Relaxed crystal structures

Bi4RuNb11O36 (P-1), relaxed in r2SCAN:
{"group": "P-1", "cell": {"a": 10.773, "b": 7.521, "c": 8.219, "alpha": 89.99, "beta": 92.24, "gamma": 89.96}, "sites": [["Ru", "1a", 0, 0, 0], ["Nb", "1d", 0.5, 0, 0], ["Nb", "1c", 0, 0.5, 0], ["Nb", "1e", 0.5, 0.5, 0], ["Bi", "2i", 0.0208, 0.2575, 0.4378], ["Bi", "2i", 0.5166, 0.241, 0.4378], ["Nb", "2i", 0.2342, 0.0083, 0.7032], ["Nb", "2i", 0.7412, 0.0073, 0.7018], ["Nb", "2i", 0.2396, 0.4946, 0.7004], ["Nb", "2i", 0.7359, 0.4916, 0.7017], ["O", "2i", 0.0403, 0.2474, 0.9839], ["O", "2i", 0.5451, 0.2499, 0.9832], ["O", "2i", 0.173, 0.2504, 0.6594], ["O", "2i", 0.6748, 0.2497, 0.6617], ["O", "2i", 0.2168, 0.2501, 0.3099], ["O", "2i", 0.7184, 0.2496, 0.3101], ["O", "2i", 0.0768, 0.555, 0.7865], ["O", "2i", 0.5774, 0.5584, 0.7884], ["O", "2i", 0.0775, 0.9447, 0.7941], ["O", "2i", 0.5778, 0.9428, 0.7872], ["O", "2i", 0.1302, 0.5373, 0.4642], ["O", "2i", 0.6355, 0.5413, 0.4675], ["O", "2i", 0.1348, 0.9601, 0.4683], ["O", "2i", 0.6311, 0.9619, 0.4663], ["O", "2i", 0.1612, 0.5495, 0.1193], ["O", "2i", 0.6598, 0.5534, 0.1206], ["O", "2i", 0.1551, 0.9528, 0.1207], ["O", "2i", 0.6603, 0.9476, 0.1214]]}

Bi4Nb10WTcO36 (P-1), relaxed in r2SCAN:
{"group": "P-1", "cell": {"a": 10.774, "b": 7.526, "c": 8.227, "alpha": 90.18, "beta": 92.3, "gamma": 90.03}, "sites": [["Tc", "1a", 0, 0, 0], ["Nb", "1d", 0.5, 0, 0], ["W", "1c", 0, 0.5, 0], ["Nb", "1e", 0.5, 0.5, 0], ["Bi", "2i", 0.0226, 0.2484, 0.4403], ["Bi", "2i", 0.5162, 0.2388, 0.4381], ["Nb", "2i", 0.2337, 0.0066, 0.7046], ["Nb", "2i", 0.7392, 0.0108, 0.7029], ["Nb", "2i", 0.2396, 0.4942, 0.6987], ["Nb", "2i", 0.7374, 0.4956, 0.6997], ["O", "2i", 0.0369, 0.2581, 0.9848], ["O", "2i", 0.5449, 0.2497, 0.9833], ["O", "2i", 0.1727, 0.2497, 0.6588], ["O", "2i", 0.6755, 0.2515, 0.6623], ["O", "2i", 0.2165, 0.2488, 0.3104], ["O", "2i", 0.7187, 0.2502, 0.3107], ["O", "2i", 0.0785, 0.5492, 0.796], ["O", "2i", 0.579, 0.5574, 0.7898], ["O", "2i", 0.0772, 0.9427, 0.7882], ["O", "2i", 0.5768, 0.9419, 0.7867], ["O", "2i", 0.1315, 0.5382, 0.4661], ["O", "2i", 0.6358, 0.5433, 0.4689], ["O", "2i", 0.1327, 0.962, 0.4672], ["O", "2i", 0.6305, 0.9633, 0.4659], ["O", "2i", 0.1562, 0.5436, 0.1205], ["O", "2i", 0.6593, 0.5529, 0.1228], ["O", "2i", 0.1582, 0.952, 0.121], ["O", "2i", 0.6605, 0.9476, 0.1202]]}

Bi4Nb10WTcO36 (P-1), relaxed in r2SCANh:
{"group": "P-1", "cell": {"a": 10.754, "b": 7.512, "c": 8.208, "alpha": 90.18, "beta": 92.36, "gamma": 90.03}, "sites": [["Tc", "1a", 0, 0, 0], ["Nb", "1d", 0.5, 0, 0], ["W", "1c", 0, 0.5, 0], ["Nb", "1e", 0.5, 0.5, 0], ["Bi", "2i", 0.0247, 0.2519, 0.4412], ["Bi", "2i", 0.5167, 0.2351, 0.438], ["Nb", "2i", 0.2326, 0.0062, 0.7046], ["Nb", "2i", 0.74, 0.0102, 0.7028], ["Nb", "2i", 0.24, 0.4949, 0.6984], ["Nb", "2i", 0.7366, 0.4948, 0.6998], ["O", "2i", 0.0373, 0.2592, 0.9851], ["O", "2i", 0.5442, 0.2497, 0.9838], ["O", "2i", 0.1729, 0.2497, 0.6587], ["O", "2i", 0.6761, 0.2513, 0.6617], ["O", "2i", 0.2165, 0.2489, 0.311], ["O", "2i", 0.719, 0.2502, 0.3115], ["O", "2i", 0.0788, 0.5489, 0.7963], ["O", "2i", 0.5801, 0.5566, 0.7911], ["O", "2i", 0.0779, 0.9433, 0.7892], ["O", "2i", 0.5771, 0.9425, 0.7866], ["O", "2i", 0.1301, 0.5363, 0.4658], ["O", "2i", 0.6376, 0.5431, 0.4696], ["O", "2i", 0.1343, 0.9628, 0.4677], ["O", "2i", 0.6288, 0.9645, 0.4656], ["O", "2i", 0.1559, 0.5436, 0.1214], ["O", "2i", 0.6588, 0.5523, 0.1237], ["O", "2i", 0.1582, 0.9513, 0.1214], ["O", "2i", 0.6602, 0.9488, 0.1213]]}

Bi4Nb10WTcO36 (P-1), relaxed in r2SCAN:
{"group": "P-1", "cell": {"a": 9.269, "b": 9.264, "c": 8.227, "alpha": 91.33, "beta": 91.38, "gamma": 108.94}, "sites": [["Tc", "1a", 0, 0, 0], ["W", "1e", 0.5, 0.5, 0], ["Nb", "2i", 0.7586, 0.2508, -0.002], ["Bi", "2i", 0.8857, 0.1447, 0.436], ["Bi", "2i", 0.4032, 0.6452, 0.4426], ["Nb", "2i", 0.2304, 0.2378, 0.7025], ["Nb", "2i", 0.7362, 0.744, 0.7005], ["Nb", "2i", 0.9898, 0.4842, 0.699], ["Nb", "2i", 0.4917, 0.9854, 0.7032], ["O", "2i", 0.9156, 0.1693, 0.9842], ["O", "2i", 0.4206, 0.6606, 0.9838], ["O", "2i", 0.0511, 0.3011, 0.6612], ["O", "2i", 0.5475, 0.798, 0.6608], ["O", "2i", 0.0947, 0.3443, 0.3105], ["O", "2i", 0.5903, 0.841, 0.3106], ["O", "2i", 0.7996, 0.3563, 0.7902], ["O", "2i", 0.2986, 0.8548, 0.7842], ["O", "2i", 0.1092, 0.0499, 0.79], ["O", "2i", 0.6038, 0.5521, 0.7962], ["O", "2i", 0.8647, 0.399, 0.466], ["O", "2i", 0.3622, 0.904, 0.4655], ["O", "2i", 0.1576, 0.115, 0.4711], ["O", "2i", 0.6472, 0.6116, 0.466], ["O", "2i", 0.883, 0.437, 0.1229], ["O", "2i", 0.387, 0.9348, 0.1171], ["O", "2i", 0.1809, 0.1317, 0.1252], ["O", "2i", 0.6789, 0.6331, 0.1205]]}

Bi4UNb10TcO36 (P-1), relaxed in r2SCAN:
{"group": "P-1", "cell": {"a": 10.809, "b": 7.576, "c": 8.351, "alpha": 90.03, "beta": 92.63, "gamma": 89.94}, "sites": [["Tc", "1a", 0, 0, 0], ["Nb", "1d", 0.5, 0, 0], ["U", "1c", 0, 0.5, 0], ["Nb", "1e", 0.5, 0.5, 0], ["Bi", "2i", 0.0234, 0.2653, 0.4437], ["Bi", "2i", 0.5219, 0.2256, 0.4367], ["Nb", "2i", 0.2304, 0.0086, 0.7038], ["Nb", "2i", 0.7414, 0.0059, 0.6997], ["Nb", "2i", 0.244, 0.4977, 0.6956], ["Nb", "2i", 0.7288, 0.4926, 0.6961], ["O", "2i", 0.049, 0.2522, 0.9843], ["O", "2i", 0.5414, 0.2502, 0.985], ["O", "2i", 0.176, 0.2526, 0.6611], ["O", "2i", 0.6735, 0.2483, 0.656], ["O", "2i", 0.218, 0.2521, 0.3126], ["O", "2i", 0.7167, 0.2482, 0.3126], ["O", "2i", 0.0781, 0.5624, 0.7736], ["O", "2i", 0.5789, 0.5546, 0.7929], ["O", "2i", 0.0815, 0.9445, 0.7965], ["O", "2i", 0.5798, 0.9455, 0.7897], ["O", "2i", 0.1281, 0.5346, 0.4635], ["O", "2i", 0.6373, 0.5388, 0.4685], ["O", "2i", 0.1399, 0.9625, 0.4723], ["O", "2i", 0.6257, 0.9641, 0.4647], ["O", "2i", 0.1686, 0.5632, 0.1275], ["O", "2i", 0.6596, 0.5488, 0.123], ["O", "2i", 0.1543, 0.9515, 0.1284], ["O", "2i", 0.6587, 0.9522, 0.1252]]}

Bi4Nb10TcTeO36 (P-1), relaxed in r2SCAN:
{"group": "P-1", "cell": {"a": 10.791, "b": 7.508, "c": 8.216, "alpha": 90.16, "beta": 92.28, "gamma": 90.01}, "sites": [["Tc", "1a", 0, 0, 0], ["Nb", "1d", 0.5, 0, 0], ["Te", "1c", 0, 0.5, 0], ["Nb", "1e", 0.5, 0.5, 0], ["Bi", "2i", 0.0211, 0.2507, 0.4387], ["Bi", "2i", 0.5169, 0.2354, 0.4367], ["Nb", "2i", 0.2332, 0.0068, 0.7055], ["Nb", "2i", 0.7403, 0.0103, 0.7031], ["Nb", "2i", 0.2404, 0.493, 0.6985], ["Nb", "2i", 0.7378, 0.4947, 0.6998], ["O", "2i", 0.0505, 0.2585, 0.9807], ["O", "2i", 0.5457, 0.2498, 0.9839], ["O", "2i", 0.1738, 0.2499, 0.6578], ["O", "2i", 0.6757, 0.2514, 0.6623], ["O", "2i", 0.2162, 0.25, 0.31], ["O", "2i", 0.7182, 0.2503, 0.3099], ["O", "2i", 0.0761, 0.5547, 0.7938], ["O", "2i", 0.5804, 0.5569, 0.7908], ["O", "2i", 0.0774, 0.9419, 0.7883], ["O", "2i", 0.5767, 0.9417, 0.7861], ["O", "2i", 0.1307, 0.539, 0.4675], ["O", "2i", 0.6376, 0.5428, 0.4702], ["O", "2i", 0.1342, 0.961, 0.4677], ["O", "2i", 0.6293, 0.9639, 0.4652], ["O", "2i", 0.1559, 0.5504, 0.1195], ["O", "2i", 0.6586, 0.5544, 0.1236], ["O", "2i", 0.1579, 0.9505, 0.121], ["O", "2i", 0.6602, 0.9474, 0.12]]}

Bi3RuNb12O36 (Pm), relaxed in r2SCAN:
{"group": "Pm", "cell": {"a": 10.637, "b": 7.491, "c": 8.267, "beta": 92.13}, "sites": [["Ru", "1a", 0.0197, 0, 0.4386], ["Bi", "1a", 0.5196, 0, 0.4365], ["Bi", "1b", 0.9877, 0.5, 0.5564], ["Bi", "1b", 0.4809, 0.5, 0.5605], ["Nb", "2c", 0.0009, 0.25, 0.0011], ["Nb", "2c", 0.5031, 0.2512, -0.0028], ["Nb", "2c", 0.2364, 0.2397, 0.7004], ["Nb", "2c", 0.7425, 0.2409, 0.6971], ["Nb", "2c", 0.7669, 0.2554, 0.2985], ["Nb", "2c", 0.2609, 0.2556, 0.2978], ["O", "1a", 0.0472, 0, 0.9817], ["O", "1a", 0.547, 0, 0.9859], ["O", "1a", 0.1659, 0, 0.653], ["O", "1a", 0.6722, 0, 0.6604], ["O", "1a", 0.2048, 0, 0.3126], ["O", "1a", 0.7156, 0, 0.3058], ["O", "1b", 0.9525, 0.5, 0.0225], ["O", "1b", 0.454, 0.5, 0.019], ["O", "1b", 0.832, 0.5, 0.3418], ["O", "1b", 0.3225, 0.5, 0.3436], ["O", "1b", 0.7849, 0.5, 0.6864], ["O", "1b", 0.2807, 0.5, 0.6859], ["O", "2c", 0.0777, 0.3095, 0.791], ["O", "2c", 0.5791, 0.3075, 0.7886], ["O", "2c", 0.9289, 0.1859, 0.2176], ["O", "2c", 0.4208, 0.1906, 0.2119], ["O", "2c", 0.1281, 0.2847, 0.4659], ["O", "2c", 0.6366, 0.2886, 0.4662], ["O", "2c", 0.8734, 0.1983, 0.5328], ["O", "2c", 0.367, 0.2097, 0.5328], ["O", "2c", 0.1629, 0.306, 0.1179], ["O", "2c", 0.663, 0.3038, 0.1218], ["O", "2c", 0.8397, 0.1965, 0.8801], ["O", "2c", 0.3404, 0.1954, 0.8767]]}

BiNb3O9 (P21), no spin, relaxed in r2SCAN:
{"group": "P2_1", "cell": {"a": 5.393, "b": 7.653, "c": 8.243, "beta": 92.34}, "sites": [["Bi", "2a", 0.0442, 0.265, 0.4373], ["Nb", "2a", -0.0008, 0.0043, 0.0016], ["Nb", "2a", 0.4636, 0.0015, 0.6994], ["Nb", "2a", 0.4863, 0.4872, 0.7023], ["O", "2a", 0.0915, 0.2286, 0.9831], ["O", "2a", 0.3562, 0.2357, 0.6623], ["O", "2a", 0.4356, 0.2327, 0.3094], ["O", "2a", 0.1658, 0.5349, 0.7934], ["O", "2a", 0.1471, 0.9241, 0.7839], ["O", "2a", 0.2692, 0.5147, 0.4653], ["O", "2a", 0.2648, 0.9449, 0.4685], ["O", "2a", 0.3233, 0.5291, 0.1232], ["O", "2a", 0.3118, 0.9293, 0.1217]]}

Bi4Nb10TcTeO36 (P1), relaxed in r2SCAN:
{"group": "P1", "cell": {"a": 10.793, "b": 7.566, "c": 8.209, "alpha": 90.1, "beta": 92.39, "gamma": 89.96}, "sites": [["Tc", "1a", 0.0002, 0.0005, 0.0029], ["Te", "1a", -0.0033, 0.5005, 0.0001], ["Nb", "1a", 0.5042, 0.0274, -0.0091], ["Nb", "1a", 0.4918, 0.5267, 1.0093], ["Bi", "1a", 0.0167, 0.2192, 0.4356], ["Bi", "1a", 0.5152, 0.2192, 0.4373], ["Bi", "1a", 0.9726, 0.7238, 0.5597], ["Bi", "1a", 0.4758, 0.7396, 0.5622], ["Nb", "1a", 0.2336, -0.0078, 0.7053], ["Nb", "1a", 0.7426, -0.0015, 0.7037], ["Nb", "1a", 0.2554, 0.4941, 0.3023], ["Nb", "1a", 0.7569, 0.4933, 0.301], ["Nb", "1a", 0.2368, 0.4774, 0.6998], ["Nb", "1a", 0.7297, 0.4848, 0.7007], ["Nb", "1a", 0.2657, -0.0197, 0.2971], ["Nb", "1a", 0.7636, -0.0208, 0.2951], ["O", "1a", 0.0471, 0.2598, 0.9823], ["O", "1a", 0.5493, 0.2555, 0.9824], ["O", "1a", 0.9498, 0.7423, 0.0188], ["O", "1a", 0.449, 0.7557, 0.0184], ["O", "1a", 0.1774, 0.2443, 0.6599], ["O", "1a", 0.6778, 0.246, 0.664], ["O", "1a", 0.324, 0.7436, 0.3379], ["O", "1a", 0.824, 0.7443, 0.3413], ["O", "1a", 0.2185, 0.2475, 0.3104], ["O", "1a", 0.7186, 0.2457, 0.308], ["O", "1a", 0.2844, 0.7455, 0.6913], ["O", "1a", 0.7831, 0.7466, 0.6895], ["O", "1a", 0.0742, 0.553, 0.7931], ["O", "1a", 0.5763, 0.5604, 0.7893], ["O", "1a", 0.4248, 0.061, 0.2139], ["O", "1a", 0.9238, 0.0559, 0.2178], ["O", "1a", 0.0805, 0.9443, 0.795], ["O", "1a", 0.5786, 0.9451, 0.7886], ["O", "1a", 0.4171, 0.4469, 0.2089], ["O", "1a", 0.9203, 0.4464, 0.2045], ["O", "1a", 0.1327, 0.5384, 0.4707], ["O", "1a", 0.6358, 0.5377, 0.4722], ["O", "1a", 0.3707, 0.0311, 0.5314], ["O", "1a", 0.8672, 0.0358, 0.5321], ["O", "1a", 0.1351, 0.9631, 0.4675], ["O", "1a", 0.6319, 0.9628, 0.4633], ["O", "1a", 0.3642, 0.4599, 0.5332], ["O", "1a", 0.867, 0.4613, 0.5331], ["O", "1a", 0.1528, 0.5491, 0.1202], ["O", "1a", 0.656, 0.5553, 0.1256], ["O", "1a", 0.3411, 0.0542, 0.8775], ["O", "1a", 0.8423, 0.0462, 0.8802], ["O", "1a", 0.1584, 0.9526, 0.124], ["O", "1a", 0.6582, 0.9463, 0.119], ["O", "1a", 0.3413, 0.4462, 0.8775], ["O", "1a", 0.8413, 0.4519, 0.8799]]}

Bi3RhNb11WO36 (P1), relaxed in r2SCAN:
{"group": "P1", "cell": {"a": 10.683, "b": 7.637, "c": 8.271, "alpha": 90.02, "beta": 92.12, "gamma": 89.79}, "sites": [["Rh", "1a", 0.0281, 0.2616, 0.4656], ["Bi", "1a", 0.5203, 0.2791, 0.4386], ["Bi", "1a", 0.9796, 0.7795, 0.5586], ["Bi", "1a", 0.4803, 0.7786, 0.5668], ["Nb", "1a", 0.992, 0.961, 0.004], ["Nb", "1a", 0.4923, 0.9654, 0.0106], ["Nb", "1a", 0.0024, 0.4564, 0.9939], ["Nb", "1a", 0.5108, 0.4695, 0.9906], ["Nb", "1a", 0.2321, 0.0181, 0.7045], ["Nb", "1a", 0.7317, 0.0174, 0.6985], ["Nb", "1a", 0.7728, 0.5128, 0.299], ["W", "1a", 0.2622, 0.5182, 0.3053], ["Nb", "1a", 0.24, 0.5031, 0.7052], ["Nb", "1a", 0.7473, 0.4999, 0.6914], ["Nb", "1a", 0.7594, 0.0055, 0.2989], ["Nb", "1a", 0.2511, 0.0136, 0.3], ["O", "1a", 0.0514, 0.2336, 0.9773], ["O", "1a", 0.5456, 0.2391, 0.9879], ["O", "1a", 0.9538, 0.734, 0.0164], ["O", "1a", 0.4514, 0.7382, 0.0198], ["O", "1a", 0.1796, 0.2511, 0.667], ["O", "1a", 0.6739, 0.2486, 0.6624], ["O", "1a", 0.824, 0.747, 0.3395], ["O", "1a", 0.3099, 0.7452, 0.3347], ["O", "1a", 0.2135, 0.2538, 0.3135], ["O", "1a", 0.7133, 0.2462, 0.3079], ["O", "1a", 0.785, 0.7447, 0.6877], ["O", "1a", 0.282, 0.7486, 0.6888], ["O", "1a", 0.0821, 0.5481, 0.7957], ["O", "1a", 0.5834, 0.5446, 0.7937], ["O", "1a", 0.9153, 0.0413, 0.2004], ["O", "1a", 0.4145, 0.0431, 0.2097], ["O", "1a", 0.0743, 0.9315, 0.7834], ["O", "1a", 0.5738, 0.9312, 0.7845], ["O", "1a", 0.921, 0.4311, 0.2024], ["O", "1a", 0.4143, 0.4378, 0.2194], ["O", "1a", 0.1363, 0.5275, 0.4643], ["O", "1a", 0.6349, 0.5271, 0.4689], ["O", "1a", 0.8688, 0.0335, 0.5316], ["O", "1a", 0.3632, 0.0264, 0.5329], ["O", "1a", 0.1256, 0.9725, 0.4694], ["O", "1a", 0.6337, 0.9575, 0.4715], ["O", "1a", 0.8703, 0.4478, 0.5268], ["O", "1a", 0.365, 0.461, 0.5262], ["O", "1a", 0.1623, 0.5384, 0.1297], ["O", "1a", 0.6566, 0.542, 0.1297], ["O", "1a", 0.8396, 0.0407, 0.8737], ["O", "1a", 0.3405, 0.0443, 0.8786], ["O", "1a", 0.1569, 0.9426, 0.122], ["O", "1a", 0.6566, 0.9406, 0.1238], ["O", "1a", 0.8436, 0.4337, 0.8721], ["O", "1a", 0.3428, 0.445, 0.879]]}
